Relaxed crystal structures

Hf2N2ICl (P21/m), relaxed in r2SCAN+D4:
{"group": "P2_1/m", "cell": {"a": 8.182, "b": 3.6, "c": 9.176, "beta": 93.12}, "sites": [["Hf", "2e", 0.1312, 0.25, 0.0931], ["Hf", "2e", 0.6302, 0.25, 0.0944], ["N", "2e", 0.1237, 0.75, -0.0314], ["N", "2e", 0.6224, 0.75, -0.0324], ["I", "2e", 0.1478, 0.75, 0.3441], ["Cl", "2e", 0.6423, 0.75, 0.3017]]}

Hf2N2ICl (P21/m), relaxed in r2SCAN+D4:
{"group": "P2_1/m", "cell": {"a": 6.232, "b": 3.645, "c": 10.42, "beta": 95.59}, "sites": [["Hf", "2e", 0.1059, 0.75, 0.1231], ["Hf", "2e", 0.6017, 0.25, 0.1244], ["N", "2e", 0.4332, 0.75, 0.083], ["N", "2e", 0.9299, 0.25, 0.083], ["I", "2e", 0.8057, 0.75, 0.3409], ["Cl", "2e", 0.2991, 0.25, 0.2934]]}

HfNI (P4/nmm), relaxed in r2SCAN+D4:
{"group": "P4/nmm", "origin": 1, "cell": {"a": 3.766, "c": 9.342}, "sites": [["Hf", "2c", 0, 0.5, 0.1023], ["N", "2a", 0, 0, 0], ["I", "2c", 0, 0.5, 0.6832]]}

Hf2N2ICl (Pmmn), relaxed in r2SCAN+D4:
{"group": "Pmmn", "origin": 1, "cell": {"a": 4.105, "b": 3.597, "c": 17.694}, "sites": [["Hf", "2a", 0, 0, 0.276], ["Hf", "2a", 0, 0, -0.1794], ["N", "2b", 0, 0.5, 0.2111], ["N", "2b", 0, 0.5, -0.2449], ["I", "2b", 0, 0.5, 0.4062], ["Cl", "2b", 0, 0.5, -0.0724]]}

Hf2N2ICl (P-3m1), relaxed in r2SCAN+D4:
{"group": "P-3m1", "cell": {"a": 3.636, "c": 19.929}, "sites": [["Hf", "2c", 0, 0, 0.2958], ["Hf", "2d", "1/3", "2/3", -0.1676], ["N", "2c", 0, 0, 0.1887], ["N", "2d", "1/3", "2/3", -0.275], ["I", "2d", "1/3", "2/3", 0.4068], ["Cl", "2d", "1/3", "2/3", 0.0783]]}

Hf2N2IBr (P21/m), relaxed in r2SCAN+D4:
{"group": "P2_1/m", "cell": {"a": 6.299, "b": 3.656, "c": 10.588, "beta": 99.15}, "sites": [["Hf", "2e", 0.1171, 0.75, 0.1218], ["Hf", "2e", 0.6151, 0.25, 0.1224], ["N", "2e", 0.4399, 0.75, 0.0825], ["N", "2e", 0.9385, 0.25, 0.0826], ["I", "2e", 0.839, 0.75, 0.3352], ["Br", "2e", 0.3333, 0.25, 0.3086]]}
